Relaxed structures from a DFT study of a free-standing 1.21 nm diameter [2-1-10] nanowire of WC (P-6m2); 32 atoms per repeat

They can include metastable forms, forms that only their symmetry keeps from distorting, and reference structures, such as a clean host or a free molecule. Many lattices were held, and may come from another functional.

A wire (16 C and 16 W atoms), relaxed in PBEsol:
32
Lattice="2.9164 0 0 0 22.8 0 0 -11.4 19.7454" pbc="T F F"
W 0 4.432 4.989
W 0 7.295 4.985
C 1.458 3.119 5.707
C 1.458 5.866 5.718
C 1.458 8.599 5.744
W 1.458 1.688 7.285
W 1.458 9.971 7.271
W 1.458 4.464 7.38
W 1.458 7.25 7.387
C 0 0.533 7.976
C 0 3.074 8.222
C 0 5.862 8.213
C 0 8.706 8.181
W 0 1.562 9.81
W 0 10.123 9.816
W 0 4.433 9.878
W 0 7.284 9.863
C 1.458 3.019 10.69
C 1.458 5.87 10.67
C 1.458 8.704 10.684
C 1.458 11.241 10.817
C 1.458 0.52 10.889
W 1.458 4.467 12.322
W 1.458 7.274 12.318
W 1.458 10.037 12.338
W 1.458 1.718 12.403
C 0 5.874 13.146
C 0 3.07 13.191
C 0 8.687 13.15
W 0 7.235 14.742
W 0 4.533 14.75
C 1.458 5.886 15.393

A wire (16 C and 16 W atoms), relaxed in r2SCAN:
32
Lattice="2.9164 0 0 0 22.8 0 0 -11.4 19.7454" pbc="T F F"
W 0 4.412 4.974
W 0 7.307 4.964
C 1.458 3.097 5.69
C 1.458 5.865 5.679
C 1.458 8.617 5.719
W 1.458 9.994 7.246
W 1.458 1.663 7.279
W 1.458 4.456 7.364
W 1.458 7.263 7.369
C 0 0.507 7.946
C 0 3.071 8.221
C 0 5.867 8.199
C 0 8.73 8.176
W 0 1.541 9.801
W 0 10.149 9.82
W 0 4.429 9.876
W 0 7.291 9.859
C 1.458 3.007 10.695
C 1.458 5.872 10.672
C 1.458 8.716 10.689
C 1.458 11.266 10.828
C 1.458 0.495 10.904
W 1.458 4.457 12.335
W 1.458 7.284 12.329
W 1.458 10.058 12.344
W 1.458 1.699 12.406
C 0 3.051 13.227
C 0 5.874 13.165
C 0 8.702 13.18
W 0 4.534 14.773
W 0 7.239 14.764
C 1.458 5.886 15.433

A wire (16 C and 16 W atoms, net moment 1.3 μB), relaxed in r2SCAN:
32
Lattice="2.9164 0 0 0 22.8 0 0 -11.4 19.7454" pbc="T F F"
W 0 4.411 4.973
W 0 7.307 4.959
C 1.458 3.096 5.689
C 1.458 5.866 5.678
C 1.458 8.613 5.719
W 1.458 9.992 7.25
W 1.458 1.664 7.279
W 1.458 4.456 7.364
W 1.458 7.262 7.368
C 0 0.51 7.95
C 0 3.071 8.22
C 0 5.866 8.199
C 0 8.726 8.175
W 0 1.542 9.803
W 0 10.147 9.817
W 0 4.43 9.875
W 0 7.29 9.86
C 1.458 3.008 10.693
C 1.458 5.872 10.675
C 1.458 8.719 10.687
C 1.458 11.266 10.832
C 1.458 0.499 10.9
W 1.458 4.458 12.336
W 1.458 7.283 12.33
W 1.458 10.057 12.346
W 1.458 1.699 12.41
C 0 3.061 13.211
C 0 5.875 13.172
C 0 8.696 13.178
W 0 4.531 14.782
W 0 7.241 14.769
C 1.458 5.887 15.428
